Relaxed point defects in Al3PS5Cu2Zn (P-4)

Each is one defect in a periodic cell, named by the atoms that it adds and removes. Nearby atoms may have rearranged, and its site needn't be the most stable one. Unless it was free, the lattice is the bulk crystal's, which may come from another functional.

One Al vacancy (Al23Cu16P8S40Zn8, charge -3), loosely relaxed in r2SCAN:
95
Lattice="7.5485 7.5485 0 -7.5485 7.5485 0 0 0 15.9485" pbc="T T T"
Al -1.818 1.924 0.085
Al -2.014 9.473 0.098
P 0.146 1.888 1.291
S -3.776 5.642 1.312
S 3.771 5.658 1.309
S -3.817 9.432 1.301
S 3.777 9.441 1.31
P -0.032 5.653 1.371
P 0.036 9.439 1.368
P -0.035 13.208 1.374
Cu -3.764 3.769 2.636
Cu 3.781 7.547 2.615
Cu -3.727 7.594 2.583
Cu -3.732 11.267 2.586
Al -0.012 0.085 2.672
Al -0.006 3.689 2.673
Al -0.002 7.541 2.728
Al -0.003 11.325 2.735
S -1.89 3.758 4.017
S 1.9 3.8 3.986
S -5.647 7.515 3.986
S 1.899 7.524 4.013
S -1.88 7.555 4.03
S 5.65 7.563 4.017
S -1.884 11.316 4.027
S 1.896 11.343 4.013
Al -1.876 1.889 5.271
Cu 1.862 1.885 5.273
Al 1.867 5.638 5.268
Cu -1.861 5.651 5.33
Al -1.872 9.438 5.272
Cu 1.857 9.435 5.314
Cu -1.861 13.216 5.33
Al 1.865 13.224 5.27
S -0.037 1.899 6.611
S -3.814 5.661 6.579
S 0.047 5.651 6.63
S 3.734 5.65 6.581
S -3.747 9.442 6.565
S -0.046 9.443 6.627
S 3.804 9.441 6.578
S 0.046 13.21 6.634
Zn 3.773 7.546 7.943
Zn -3.784 7.557 7.943
Zn 0.011 0.017 7.972
Zn -3.776 3.777 7.969
Zn 0.002 3.769 8.004
Zn 3.759 3.764 7.972
Zn -0.006 7.547 7.971
Zn -0.004 11.324 8.003
S -1.902 7.509 9.311
S 5.658 7.508 9.309
S -5.655 7.6 9.33
S 1.89 7.595 9.318
S 1.888 3.737 9.376
S -1.896 3.811 9.363
S 1.892 11.284 9.366
S -1.902 11.357 9.359
Cu -5.664 5.685 10.645
Cu 1.889 5.69 10.644
Cu -1.909 9.41 10.644
Cu 5.676 9.409 10.644
Al -1.902 5.685 10.664
Al 5.659 5.681 10.66
Al -5.662 9.425 10.701
Al 1.888 9.419 10.667
S -3.758 5.648 11.932
S -0.031 5.667 11.918
S 3.799 5.664 11.926
S 0.014 9.449 11.929
S 3.757 9.446 11.929
S -0.028 13.188 11.927
S 0.013 1.893 11.951
S -3.794 9.442 11.951
Al -0.013 7.548 13.218
Al 3.777 7.549 13.213
Cu -3.776 3.776 13.325
Al -7.469 7.527 13.264
Al -3.859 7.537 13.265
Cu -0.006 11.323 13.343
Cu 0.042 3.826 13.364
Cu 3.717 3.809 13.37
S -1.902 3.751 14.639
S 1.878 3.791 14.638
P 1.886 7.54 14.578
P -5.664 7.594 14.642
P -1.9 7.576 14.578
P 5.662 7.57 14.573
S -1.895 11.296 14.639
S 1.892 11.332 14.639
Al 1.911 5.546 15.896
Al -1.939 5.624 15.925
Al 5.603 5.616 15.924
Al -5.638 5.689 15.911
Al 1.943 9.474 15.93

One Al vacancy (Al23Cu16P8S40Zn8, charge -2, atomic moments summing to 0.8 μB), loosely relaxed in r2SCAN:
95
Lattice="7.5485 7.5485 0 -7.5485 7.5485 0 0 0 15.9485" pbc="T T T"
Al -1.813 1.92 0.088
Al -1.983 9.465 0.075
P 0.147 1.892 1.291
S 3.773 5.634 1.322
S -3.776 5.672 1.307
S -3.831 9.434 1.256
S 3.777 9.453 1.317
P -0.031 5.647 1.377
P 0.036 9.439 1.375
P -0.035 13.214 1.372
Cu -3.768 3.791 2.619
Cu 3.781 7.545 2.594
Cu -3.743 7.613 2.571
Cu -3.729 11.231 2.573
Al -0.019 0.09 2.672
Al -0.017 3.684 2.685
Al 0.006 7.538 2.731
Al 0.003 11.333 2.737
S -1.899 3.762 4.017
S 1.896 3.799 3.987
S -5.656 7.521 3.991
S 1.903 7.523 4.009
S -1.885 7.573 4.021
S 5.646 7.568 4.01
S -1.881 11.311 4.026
S 1.899 11.347 4.012
Al -1.883 1.89 5.281
Cu 1.861 1.888 5.284
Al 1.87 5.641 5.279
Cu -1.866 5.661 5.324
Al -1.875 9.443 5.298
Cu 1.86 9.434 5.312
Cu -1.863 13.221 5.326
Al 1.864 13.222 5.284
S -0.04 1.897 6.611
S 3.737 5.649 6.582
S -3.813 5.66 6.579
S 0.041 5.654 6.623
S -3.752 9.441 6.575
S -0.039 9.441 6.626
S 3.799 9.443 6.582
S 0.04 13.211 6.632
Zn 3.773 7.546 7.944
Zn 0.007 0.016 7.978
Zn -3.776 3.777 7.975
Zn -0.001 3.77 8.001
Zn 3.759 3.767 7.98
Zn -0.005 7.545 7.974
Zn -3.782 7.552 7.95
Zn -0.003 11.324 8.003
S -1.897 7.508 9.318
S 5.654 7.507 9.315
S -5.656 7.595 9.331
S 1.891 7.592 9.319
S 1.883 3.74 9.376
S -1.894 3.803 9.363
S 1.891 11.287 9.366
S -1.9 11.351 9.36
Cu -5.664 5.684 10.647
Cu 1.887 5.694 10.639
Cu -1.906 9.409 10.649
Cu 5.673 9.407 10.647
Al -1.901 5.676 10.658
Al 5.666 5.675 10.655
Al -5.661 9.424 10.692
Al 1.887 9.42 10.662
S 0.014 1.892 11.95
S -3.756 5.645 11.933
S -0.025 5.656 11.926
S 3.797 5.661 11.926
S 0.016 9.443 11.937
S 3.754 9.441 11.935
S -0.026 13.186 11.934
S -3.794 9.441 11.953
Al -0.007 7.545 13.217
Al 3.783 7.547 13.213
Cu -3.775 3.774 13.318
Al -7.47 7.527 13.257
Al -3.865 7.532 13.254
Cu 0.001 11.321 13.342
Cu 0.039 3.823 13.377
Cu 3.72 3.83 13.364
S -1.907 3.752 14.647
S 1.887 3.787 14.628
P 1.893 7.53 14.586
P -5.667 7.598 14.639
P -1.902 7.574 14.569
P 5.665 7.569 14.58
S -1.894 11.294 14.639
S 1.898 11.329 14.64
Al 1.903 5.549 15.914
Al -1.925 5.633 15.917
Al 5.613 5.618 15.921
Al -5.654 5.693 15.9
Al 1.939 9.473 15.932

One interstitial S atom (Al24Cu16P8S41Zn8, charge -2), loosely relaxed in r2SCAN:
97
Lattice="7.5485 7.5485 0 -7.5485 7.5485 0 0 0 15.9485" pbc="T T T"
Al 1.905 13.141 0.011
Al -1.871 1.934 0.055
Al -1.871 9.43 0.055
S 3.744 9.388 1.219
S -3.807 9.455 1.217
S -3.772 5.633 1.271
P 0.005 5.639 1.318
S 3.795 5.63 1.272
P -0.021 13.184 1.371
P 0.035 1.98 1.454
P 0.031 9.315 1.457
Cu -3.991 7.569 2.48
Cu 3.557 11.265 2.498
Cu 3.882 7.544 2.566
Cu -3.668 11.282 2.583
Al -0.005 0.018 2.723
Al -0.003 11.266 2.736
Al 0.003 3.96 3.012
Al 0 7.329 3.009
S -2.171 3.468 3.832
S -2.18 7.815 3.83
S 2.106 3.698 3.978
S -5.692 7.51 4.016
S 5.681 7.492 3.999
S 2.115 7.58 3.973
S -1.865 11.34 4.001
S 1.857 11.319 4.025
S -0.253 5.646 4.588
Cu -2.443 5.608 4.945
Cu 1.855 1.883 5.324
Al 1.878 5.637 5.3
Cu 1.855 9.394 5.323
Al 5.579 9.361 5.277
Al -1.969 9.471 5.274
Cu -1.752 13.191 5.319
Al 1.853 13.189 5.29
S 3.908 5.639 6.538
S -0.088 1.901 6.583
S -3.86 5.632 6.614
S -0.086 9.392 6.588
S 3.767 9.392 6.637
S -3.779 9.461 6.638
S 0.074 13.182 6.669
S 0.845 5.628 7.359
Zn -3.774 7.553 7.941
Zn 0 0.021 7.951
Zn 3.748 3.835 7.994
Zn 3.745 7.459 7.962
Zn 0.009 7.581 8.031
Zn -0.001 11.261 7.987
Zn 3.775 11.277 7.984
Zn 0.002 3.69 8.065
S -1.908 7.5 9.336
S 5.671 7.49 9.329
S -5.654 7.555 9.326
S -1.908 3.764 9.392
S 1.95 7.677 9.448
S -1.877 11.324 9.379
S 1.891 11.302 9.378
S 1.946 3.634 9.49
Cu -5.649 5.678 10.646
Al -1.89 5.653 10.635
Cu 1.928 5.672 10.646
Al -1.866 13.201 10.638
Al -5.604 9.339 10.709
Cu -1.863 9.395 10.653
Cu 5.681 9.366 10.658
Al 1.946 9.483 10.717
S -3.747 5.631 11.948
S -0.016 5.625 11.906
S 3.832 5.638 11.949
S -0.007 13.166 11.94
S 0.041 1.858 11.952
S -3.743 9.401 11.985
S 0.038 9.45 11.956
S 3.81 9.473 11.994
Al -3.76 7.514 13.224
Al 0.005 7.518 13.165
Al 3.803 7.545 13.195
Al 0.004 15.061 13.196
Cu -0.003 3.761 13.302
Cu -3.734 11.308 13.323
Cu -0.001 11.311 13.338
Cu -3.776 3.789 13.359
P 1.893 7.49 14.53
S -1.878 3.743 14.624
S 1.9 3.77 14.578
P -5.666 7.508 14.579
P -1.867 7.543 14.569
P 5.683 7.568 14.587
S 1.88 11.297 14.643
S -1.869 11.273 14.654
Al 1.871 1.935 15.923
Al -1.886 5.602 15.926
Al 1.912 5.591 15.937
Al 1.869 9.408 15.93
Al -1.918 13.155 15.922

One interstitial S atom (Al24Cu16P8S41Zn8, charge -1, atomic moments summing to 0.8 μB), loosely relaxed in r2SCAN:
97
Lattice="7.5485 7.5485 0 -7.5485 7.5485 0 0 0 15.9485" pbc="T T T"
Al -1.875 1.925 0.042
Al -1.88 9.436 0.045
Al 1.902 13.144 0.016
S -3.805 9.44 1.248
S 3.753 9.398 1.25
S -3.764 5.631 1.278
P 0.02 5.629 1.256
S 3.792 5.629 1.271
P 0.028 1.973 1.445
P 0.027 9.332 1.444
P -0.024 13.182 1.384
Cu -3.958 7.555 2.524
Cu 3.594 11.271 2.54
Cu 3.87 7.533 2.575
Cu -3.683 11.29 2.592
Al -0.009 0.018 2.72
Al -0.009 11.268 2.739
Al 0.019 3.93 2.924
Al 0.018 7.359 2.903
S -2.152 3.494 3.891
S -2.162 7.798 3.879
S 2.087 3.713 3.992
S -5.701 7.509 4.022
S 5.679 7.504 4.002
S 2.093 7.563 3.978
S -1.873 11.332 4.012
S 1.85 11.312 4.031
S -0.244 5.659 4.426
Cu -2.353 5.646 4.901
Cu 1.853 1.885 5.322
Al 1.899 5.638 5.334
Al 5.588 9.339 5.324
Cu 1.855 9.38 5.323
Al -1.959 9.493 5.323
Cu -1.773 13.193 5.329
Al 1.82 13.185 5.294
S -0.075 1.885 6.6
S -3.85 5.632 6.577
S 3.891 5.642 6.569
S -0.075 9.401 6.603
S 3.761 9.385 6.646
S -3.789 9.46 6.64
S 0.058 13.182 6.672
S 0.712 5.634 7.274
Zn -3.77 7.553 7.947
Zn -0.003 0.011 7.98
Zn 3.751 3.826 8.01
Zn 3.75 7.463 8
Zn -0.008 11.271 8.006
Zn 3.781 11.274 7.99
Zn 0.006 3.676 8.082
Zn 0.007 7.598 8.07
S -1.916 7.496 9.345
S 5.673 7.492 9.347
S -5.647 7.551 9.323
S -1.909 3.764 9.392
S 1.938 7.655 9.446
S -1.882 11.319 9.387
S 1.898 11.306 9.37
S 1.94 3.657 9.478
Al -1.893 5.648 10.644
Cu -5.653 5.677 10.648
Al -1.859 13.195 10.647
Cu 1.923 5.669 10.659
Al -5.605 9.352 10.693
Cu -1.862 9.39 10.659
Cu 5.683 9.374 10.664
Al 1.942 9.477 10.707
S 0.048 1.859 11.946
S -3.754 5.624 11.946
S -0.02 5.626 11.916
S 3.835 5.634 11.946
S -3.75 9.402 11.974
S 0.04 9.45 11.953
S 3.804 9.478 11.982
S -0.003 13.171 11.953
Al -3.76 7.514 13.209
Al 0.007 7.525 13.168
Al 3.802 7.548 13.177
Al 0.005 15.069 13.202
Cu -0.001 3.756 13.303
Cu -3.734 11.303 13.311
Cu 0.001 11.309 13.342
Cu -3.781 3.785 13.356
P 1.906 7.512 14.528
S -1.882 3.735 14.62
S 1.907 3.748 14.577
P -5.654 7.504 14.578
P -1.874 7.554 14.565
P 5.669 7.56 14.583
S -1.874 11.276 14.649
S 1.882 11.302 14.649
Al 1.877 1.92 15.924
Al -1.894 5.604 15.898
Al 1.932 5.592 15.895
Al 1.881 9.419 15.934
Al -1.914 13.153 15.92

One interstitial P atom (Al24Cu16P9S40Zn8, charge +1), loosely relaxed in r2SCAN:
97
Lattice="7.5485 7.5485 0 -7.5485 7.5485 0 0 0 15.9485" pbc="T T T"
Al -1.88 1.93 0.025
Al -1.9 9.491 0.006
Al 1.925 13.15 0.008
S 3.675 5.548 1.124
S -3.765 5.638 1.319
S -3.76 9.454 1.306
S 3.769 9.472 1.306
P 0.079 1.916 1.378
P -0.045 5.651 1.373
P 0.037 9.448 1.372
P -0.005 13.205 1.386
Cu 3.298 7.507 2.274
Cu -3.674 7.549 2.583
Cu -3.718 11.319 2.648
Cu -3.733 3.782 2.679
Al -7.249 7.56 2.707
Al -0.055 7.553 2.743
Al 0.046 3.786 2.791
Al 0.04 11.316 2.779
S 4.781 6.433 3.576
S -1.868 3.768 4.037
S 1.957 3.841 4.026
S -1.895 7.525 4.045
S 1.794 7.603 4.041
S 1.937 11.374 4.028
S -5.445 7.559 4.055
S -1.831 11.183 4.076
P 6.146 7.711 4.279
Cu 1.923 1.934 5.338
Al -5.576 5.682 5.322
Al 1.939 5.704 5.326
Cu -1.81 5.647 5.377
Al -1.837 9.347 5.383
Cu 1.871 9.498 5.356
Cu -1.683 13.204 5.378
Al -1.854 2.081 5.535
S -3.745 5.662 6.635
S 0.1 5.678 6.648
S -3.717 9.441 6.632
S 0.062 1.979 6.706
S 3.793 5.664 6.656
S 0.002 9.445 6.677
S 3.773 9.482 6.666
S 0.134 13.218 6.685
Zn 0.035 0.066 8.024
Zn 0.042 7.55 8.016
Zn -3.751 7.559 8
Zn 3.794 7.563 8.012
Zn -3.744 11.32 8.025
Zn -3.769 3.813 8.062
Zn 0.075 3.85 8.082
Zn 0.023 11.304 8.068
S -1.86 7.515 9.342
S 5.69 7.525 9.34
S -1.855 3.816 9.387
S 1.949 3.78 9.428
S -5.63 7.599 9.36
S 1.917 7.598 9.367
S 1.904 11.326 9.422
S -1.866 11.36 9.398
Cu -1.868 1.876 10.645
Cu -1.869 9.41 10.647
Cu -5.642 5.717 10.685
Al -1.873 5.683 10.661
Cu 1.913 5.716 10.691
Al 5.688 5.688 10.663
Al -5.633 9.439 10.671
Al 1.908 9.441 10.672
S 0.033 1.898 11.933
S -0.01 5.657 11.946
S -3.765 9.449 11.946
S 0.03 9.474 11.937
S 3.783 9.465 11.939
S -3.731 5.649 11.954
S 3.829 5.662 11.955
S -0.002 13.207 11.957
Al -7.529 7.559 13.195
Al -3.759 7.55 13.188
Al -0.006 7.572 13.167
Al 3.79 7.566 13.179
Cu -3.75 3.775 13.314
Cu -0.032 3.771 13.291
Cu -3.746 11.324 13.299
Cu 0.013 11.333 13.325
S 1.879 3.751 14.549
P 1.884 7.544 14.539
S -1.883 3.761 14.644
P -5.641 7.518 14.578
P -1.878 7.578 14.576
P 5.672 7.591 14.575
S -1.874 11.321 14.624
S 1.91 11.334 14.612
Al 1.797 5.591 15.834
Al -1.944 5.63 15.925
Al 5.638 5.641 15.9
Al -5.589 9.481 15.897
Al 1.926 9.479 15.901

One interstitial P atom (Al24Cu16P9S40Zn8, charge +3), relaxed in r2SCAN:
97
Lattice="7.5485 7.5485 0 -7.5485 7.5485 0 0 0 15.9485" pbc="T T T"
S -3.78 9.454 1.192
S 3.787 5.65 1.312
S -3.761 5.655 1.319
S 3.764 9.448 1.32
P 0.012 1.896 1.37
P -0.031 5.66 1.353
P 0.047 9.447 1.382
P -0.033 13.201 1.352
Cu 3.779 3.803 2.611
Cu -3.778 7.519 2.601
Cu 3.773 7.552 2.612
Cu 3.767 11.32 2.642
Al -0.098 3.788 2.718
Al 0.056 7.54 2.725
Al 7.449 7.538 2.703
Al 0.052 11.337 2.742
P -3.972 9.43 3.757
S -1.929 3.757 4.023
S 1.814 3.919 4.015
S -5.74 7.401 4.014
S 1.92 7.554 4.009
S 5.617 7.571 4.014
S 1.914 11.315 4.022
S -1.832 7.526 4.059
S -1.834 11.354 4.068
Cu 1.851 1.889 5.244
Al -1.885 1.889 5.316
Cu 1.902 9.429 5.343
Cu -1.867 5.633 5.361
Cu 5.686 5.703 5.361
Al 1.872 5.778 5.397
Al -1.799 9.44 5.394
Al 1.865 13.09 5.403
S -0.001 1.887 6.591
S -3.798 5.639 6.611
S 0.019 5.679 6.647
S 3.754 5.674 6.61
S -3.727 9.441 6.639
S 3.822 9.431 6.604
S 0.018 9.442 6.663
S 0.016 13.185 6.657
Zn 0.001 3.775 8.01
Zn 3.765 3.833 8.048
Zn -7.541 7.548 8.001
Zn -3.792 7.492 8.022
Zn 0.013 7.553 8.041
Zn 3.789 7.565 8.008
Zn 3.79 11.293 8.016
Zn 0.009 11.318 8.069
S -1.895 7.511 9.336
S 5.677 7.517 9.335
S -5.669 7.59 9.342
S 1.906 7.589 9.348
S -1.875 3.786 9.366
S 1.875 3.755 9.366
S -1.894 11.336 9.379
S 1.91 11.308 9.38
Al -1.882 5.658 10.645
Cu 1.888 5.687 10.646
Al 5.662 5.671 10.645
Cu -1.878 9.402 10.65
Al 1.883 1.887 10.651
Cu -5.659 5.69 10.652
Al 1.896 9.437 10.654
Cu 5.666 9.408 10.65
S 0.019 1.911 11.942
S -3.75 5.645 11.928
S -0.014 5.634 11.933
S 3.795 5.648 11.925
S -3.789 9.46 11.921
S 0.024 9.452 11.938
S 3.762 9.46 11.935
S -0.02 13.188 11.932
Al -3.776 7.557 13.141
Al 0.015 7.54 13.162
Al 7.538 7.545 13.159
Al 3.779 7.551 13.156
Cu -3.78 3.781 13.293
Cu -0.012 3.778 13.325
Cu 3.776 3.779 13.27
Cu 0.015 11.321 13.31
P -5.659 7.512 14.544
P -1.893 7.574 14.538
S -1.906 3.768 14.63
S 1.901 3.798 14.603
P 1.901 7.524 14.559
P 5.655 7.576 14.561
S -1.895 11.318 14.597
S 1.9 11.336 14.632
Al 1.826 1.92 15.825
Al -1.925 5.642 15.888
Al 1.909 5.624 15.937
Al 5.626 5.631 15.884
Al -1.796 9.482 15.875
Al 1.952 9.464 15.906
Al 5.605 9.477 15.945
Al 1.91 13.172 15.942

One interstitial P atom (Al24Cu16P9S40Zn8, charge -1), loosely relaxed in r2SCAN:
97
Lattice="7.5485 7.5485 0 -7.5485 7.5485 0 0 0 15.9485" pbc="T T T"
Al 1.92 5.646 0.002
P 0.057 1.889 1.337
S -3.787 5.675 1.26
P -0.05 5.691 1.325
S 3.81 5.687 1.26
S -3.818 9.44 1.281
P 0.009 9.438 1.335
S 3.785 9.438 1.281
P -0.002 13.234 1.325
Cu -3.791 3.791 2.579
Cu 3.769 3.794 2.573
Cu -3.791 7.552 2.59
Cu 3.778 7.554 2.595
Al -0.006 3.795 2.694
Al -7.526 7.562 2.723
Al -0.006 7.563 2.723
Al 0.005 11.342 2.697
S -1.913 3.786 3.935
S 1.895 3.834 3.948
S -1.898 11.335 3.936
S -5.639 7.538 3.988
S -1.912 7.601 3.959
S 1.902 7.554 3.961
S 5.656 7.598 3.957
S 1.895 11.366 3.967
Al -1.888 1.93 5.233
Al -1.877 9.481 5.236
Cu 1.857 1.928 5.259
Al -5.672 5.674 5.281
Cu -1.875 5.685 5.252
Al 1.875 5.692 5.253
Cu 1.856 9.46 5.276
Cu -1.85 13.233 5.252
S -0.062 1.934 6.54
S -3.789 5.678 6.539
S 0.024 5.697 6.549
S 3.76 5.698 6.505
S -3.737 9.485 6.499
S 3.802 9.465 6.529
S -0.051 9.458 6.569
S 0.026 13.226 6.577
Zn -3.75 3.799 7.927
Zn 0.029 3.808 7.929
Zn 3.749 3.811 7.903
Zn -3.754 7.585 7.922
Zn -0.035 7.565 7.939
Zn 3.792 7.567 7.907
Zn 7.513 7.577 7.946
Zn -0.022 11.345 7.942
P -5.664 8.1 9.087
S 1.887 7.658 9.231
S -1.866 3.781 9.286
S 1.894 4.04 9.295
S -1.899 7.473 9.328
S 5.647 7.475 9.32
S -1.915 11.331 9.283
S 1.89 11.25 9.29
Al -1.84 5.602 10.628
Al 5.604 5.605 10.624
Cu 1.884 5.883 10.627
Cu -1.91 9.407 10.594
Al 1.885 9.425 10.617
Cu 5.68 9.408 10.592
Al 1.888 2.22 10.653
S -5.65 7.175 10.967
Cu 1.897 12.502 11.11
S -0.026 2.117 11.926
S 0.024 5.684 11.918
S 3.745 5.686 11.914
S 0.01 9.419 11.89
S 3.761 9.418 11.883
S -3.749 9.675 11.926
S -3.509 5.401 12.094
S -0.263 12.957 12.083
Al -3.897 7.568 12.845
Al -7.43 7.565 12.865
Al -0.027 7.558 13.187
Al 3.802 7.559 13.175
Cu -0.019 3.892 13.36
Cu 3.793 3.901 13.354
Cu -0.028 11.119 13.423
Cu 3.806 11.105 13.421
P -5.655 7.53 14.432
P -1.993 7.6 14.444
P 1.896 7.535 14.545
P 5.751 7.597 14.452
S 1.892 3.819 14.625
S 1.893 11.305 14.633
S -1.864 3.757 14.685
S -1.917 11.306 14.681
Al -5.616 9.448 15.835
Al -1.886 1.887 15.931
Al -5.629 5.658 15.877
Al -1.964 5.689 15.853
Al 5.651 5.686 15.857
Al -1.956 9.436 15.928
Al 1.936 9.45 15.921

One interstitial P atom (Al24Cu16P9S40Zn8, charge -3), loosely relaxed in r2SCAN:
97
Lattice="7.5485 7.5485 0 -7.5485 7.5485 0 0 0 15.9485" pbc="T T T"
S 3.809 5.703 1.245
S -3.775 5.727 1.282
P -0.039 5.709 1.311
S -3.796 9.468 1.324
P 0.023 9.459 1.311
S 3.779 9.457 1.253
P -0.001 13.286 1.347
P 0.049 1.914 1.379
Cu 3.715 11.362 2.527
Cu 3.724 3.838 2.594
Cu 3.768 7.572 2.561
Al 0.008 3.831 2.72
Cu -3.814 7.592 2.662
Al 0.016 7.581 2.694
Al 0.025 11.372 2.664
Al 0.031 0.052 2.787
S -1.96 3.832 3.858
S -1.866 7.628 3.941
S 1.91 7.557 3.939
S 5.617 7.624 3.938
S -1.868 11.361 3.87
S 1.895 11.382 3.946
S 1.876 3.839 3.97
S -5.649 7.58 4.1
Cu -1.818 5.69 5.205
Al 1.872 5.683 5.234
Cu 5.646 5.696 5.204
Al -1.749 9.533 5.194
Cu 1.846 9.469 5.211
Al 5.525 9.543 5.175
Al -5.671 5.68 5.321
Cu -5.698 8.763 6.105
S -0.318 1.975 6.514
S -3.733 5.583 6.484
S 3.746 5.698 6.499
S 3.714 9.449 6.519
S -3.507 9.528 6.468
S -0.031 13.12 6.524
S 0.036 5.686 6.55
S 0.029 9.429 6.575
Zn -3.734 3.766 7.934
Zn 0.044 3.754 7.922
Zn 3.722 3.768 7.885
Zn -3.685 7.437 7.931
Zn -0.019 7.537 7.94
Zn 3.779 7.556 7.894
Zn -0.031 11.3 7.955
Zn -0.089 14.963 7.965
P -5.662 8.294 8.39
S -1.863 3.785 9.299
S 1.892 3.962 9.316
S 5.602 7.459 9.339
S 1.892 7.643 9.255
S -1.923 11.333 9.287
S 1.894 11.257 9.292
S -1.851 7.462 9.351
Al 1.892 1.9 10.45
Al -1.824 5.594 10.65
Al 5.59 5.592 10.643
Cu 1.887 5.815 10.599
Cu -1.904 9.41 10.614
Al 1.891 9.43 10.619
Cu 5.684 9.402 10.609
Cu 1.882 12.663 10.974
S -5.663 7.321 11.238
S -0.022 2.151 11.9
S 0.041 5.694 11.934
S 3.732 5.695 11.931
S 0.024 9.436 11.901
S 3.757 9.433 11.896
S -3.75 9.697 11.899
S -3.508 5.41 12.078
S -0.272 12.959 12.077
Al -3.999 7.595 12.844
Al -7.322 7.596 12.85
Al -0.043 7.57 13.185
Al 3.816 7.569 13.177
Cu 3.798 3.889 13.34
Cu -0.013 3.887 13.353
Cu -0.034 11.143 13.431
Cu 3.817 11.135 13.419
P -2.016 7.613 14.439
P 5.778 7.618 14.44
P 1.891 7.551 14.534
S 1.899 3.814 14.644
P -5.654 7.578 14.557
S 1.898 11.358 14.641
S -1.858 3.775 14.696
S -1.919 11.327 14.697
Al -1.869 1.896 15.93
Al -5.625 5.704 15.921
Al -1.96 5.715 15.854
Al 1.923 5.656 15.932
Al 5.659 5.723 15.854
Al -1.96 9.446 15.927
Al -5.612 9.473 15.912
Al 1.938 9.477 15.887

One interstitial P atom (Al24Cu16P9S40Zn8, charge +2, atomic moments summing to 0.6 μB), relaxed in r2SCAN:
97
Lattice="7.5485 7.5485 0 -7.5485 7.5485 0 0 0 15.9485" pbc="T T T"
Al -1.908 1.933 0.011
S -3.731 9.447 1.156
S -3.754 5.646 1.309
S 3.793 5.659 1.304
S 3.787 9.444 1.319
P -0.015 13.204 1.349
P 0.054 1.894 1.386
P -0.014 5.661 1.351
P 0.067 9.448 1.37
Cu 3.788 3.813 2.61
Cu -3.755 7.505 2.602
Cu 3.778 7.553 2.624
Cu 3.778 11.316 2.646
Al -0.071 3.794 2.734
Al 0.055 7.543 2.728
Al 7.474 7.531 2.724
Al 0.051 11.337 2.743
P -4.099 9.43 3.711
S -1.918 3.754 4.025
S 1.812 3.95 4.045
S -5.738 7.371 4.041
S -1.827 7.483 4.025
S 1.923 7.567 4.014
S 5.626 7.576 4.019
S 1.919 11.304 4.021
S -1.834 11.39 4.03
Cu 1.847 1.888 5.322
Al -1.936 9.438 5.287
Al 5.657 9.439 5.318
Cu -1.86 5.622 5.367
Cu 5.688 5.71 5.363
Al 1.865 5.797 5.409
Cu 1.849 9.433 5.366
Al 1.865 13.072 5.41
S -0.027 1.887 6.622
S -3.795 5.639 6.621
S 3.754 5.674 6.619
S -0.087 9.441 6.603
S 3.802 9.43 6.599
S 0.019 5.683 6.668
S -3.766 9.445 6.689
S 0.016 13.181 6.664
Zn 0.001 3.783 8.022
Zn -3.796 7.505 8.024
Zn -0.02 7.588 8.012
Zn 3.783 7.563 8.004
Zn -0.024 11.289 8.03
Zn 3.782 11.293 8.013
Zn 0.007 15.081 8.007
Zn 3.764 3.825 8.055
S -1.903 7.509 9.349
S 5.67 7.517 9.339
S 1.883 7.602 9.328
S -1.883 3.785 9.371
S 1.874 3.761 9.383
S -5.674 7.586 9.353
S -1.896 11.341 9.392
S 1.883 11.297 9.36
Cu -5.657 5.674 10.644
Al -1.881 5.657 10.648
Cu 1.888 5.708 10.639
Al 1.896 9.437 10.646
Al 1.883 1.887 10.655
Al 5.665 5.674 10.65
Cu -1.878 9.404 10.657
Cu 5.668 9.407 10.654
S 0.021 1.908 11.945
S -3.75 5.641 11.928
S -0.009 5.631 11.93
S 3.792 5.655 11.925
S -3.791 9.459 11.926
S 0.03 9.453 11.936
S 3.761 9.461 11.933
S -0.013 13.19 11.93
Al -3.769 7.553 13.143
Al 0.027 7.537 13.154
Al 3.787 7.557 13.159
Al -0.003 15.092 13.163
Cu -3.763 3.778 13.299
Cu -0.003 3.776 13.324
Cu 3.781 3.783 13.271
Cu 0.027 11.322 13.306
P -5.651 7.512 14.543
P -1.875 7.566 14.527
S -1.89 3.765 14.633
S 1.909 3.796 14.602
P 1.909 7.525 14.556
P 5.665 7.582 14.565
S -1.881 11.329 14.587
S 1.911 11.332 14.625
Al 1.874 1.92 15.836
Al -1.91 5.639 15.891
Al 1.919 5.622 15.932
Al -1.778 9.485 15.857
Al 1.971 9.466 15.907
Al -1.91 13.179 15.888
Al 1.921 13.168 15.935
